Relaxed structures from a DFT study of one Mn atom on free-standing monolayer 1H-MoSe2 with one Se vacancy in the upper face

They can include metastable forms and reference structures, such as a clean host or a free molecule. Learned potentials proposed many of the starting structures, and made any amorphous part.

A slab (MnMo27Se53, net moment 1 μB), relaxed in r2SCAN+rVV10:
81
Lattice="14.8664 8.5831 0 -14.8664 8.5831 0 0 0 17" pbc="T T F"
Se 11.594 8.588 6.447
Se -1.659 14.26 6.402
Se 1.662 14.269 6.421
Se 0.006 17.147 6.378
Se -1.645 2.847 6.51
Se -6.607 5.711 6.479
Se -3.291 5.725 6.497
Se 3.298 5.743 6.505
Se 6.611 5.707 6.496
Se -1.645 8.531 6.523
Se 1.638 8.536 6.528
Se -11.611 8.593 6.509
Se -8.28 8.569 6.497
Se -4.959 8.569 6.497
Se 4.961 8.566 6.499
Se 8.272 8.565 6.474
Se -9.886 11.417 6.496
Se -6.603 11.427 6.492
Se -3.298 11.406 6.482
Se -0.002 11.407 6.483
Se 3.295 11.408 6.482
Se 6.599 11.423 6.471
Se 9.899 11.422 6.458
Se -4.95 14.283 6.465
Se 4.95 14.285 6.468
Se 1.669 2.815 6.636
Se 0.011 5.623 6.592
Mo -0.02 15.252 8.006
Mo -1.575 0.914 8.077
Mo -3.353 3.801 8.126
Mo 3.388 3.857 8.14
Mo -8.269 6.648 8.136
Mo -4.96 6.66 8.15
Mo 8.279 6.661 8.136
Mo 6.625 9.525 8.139
Mo 9.934 9.517 8.12
Mo -4.939 12.381 8.136
Mo -1.649 12.391 8.121
Mo 1.642 12.387 8.123
Mo 4.947 12.377 8.13
Mo 8.25 12.376 8.125
Mo -3.273 15.248 8.092
Mo 3.285 15.232 8.115
Mo 1.485 0.872 8.167
Mo -1.648 6.631 8.2
Mo 1.647 6.645 8.208
Mo 4.978 6.672 8.167
Mo -9.927 9.514 8.164
Mo -6.615 9.519 8.153
Mo -3.303 9.514 8.16
Mo -0.007 9.518 8.168
Mo 3.304 9.517 8.16
Mo -8.239 12.388 8.159
Mo -0.032 3.695 8.274
Se -1.603 14.361 9.746
Se 1.585 14.355 9.745
Se -1.798 2.789 9.807
Se -6.62 5.694 9.792
Se -3.332 5.688 9.82
Se 6.648 5.718 9.808
Se -11.639 8.532 9.773
Se -8.267 8.54 9.806
Se -4.965 8.565 9.812
Se -1.658 8.566 9.831
Se 1.644 8.59 9.831
Se 4.983 8.595 9.81
Se 8.296 8.568 9.791
Se 11.664 8.55 9.752
Se -9.855 11.387 9.842
Se -6.576 11.431 9.805
Se -3.284 11.445 9.798
Se 3.29 11.448 9.796
Se 6.604 11.435 9.79
Se 9.883 11.411 9.787
Se -0.005 11.455 9.795
Se -4.911 14.304 9.773
Se 4.931 14.284 9.783
Se 0 5.651 9.879
Se 3.325 5.785 9.87
Se 0.902 2.102 10.271
Mn 2.716 3.494 10.622
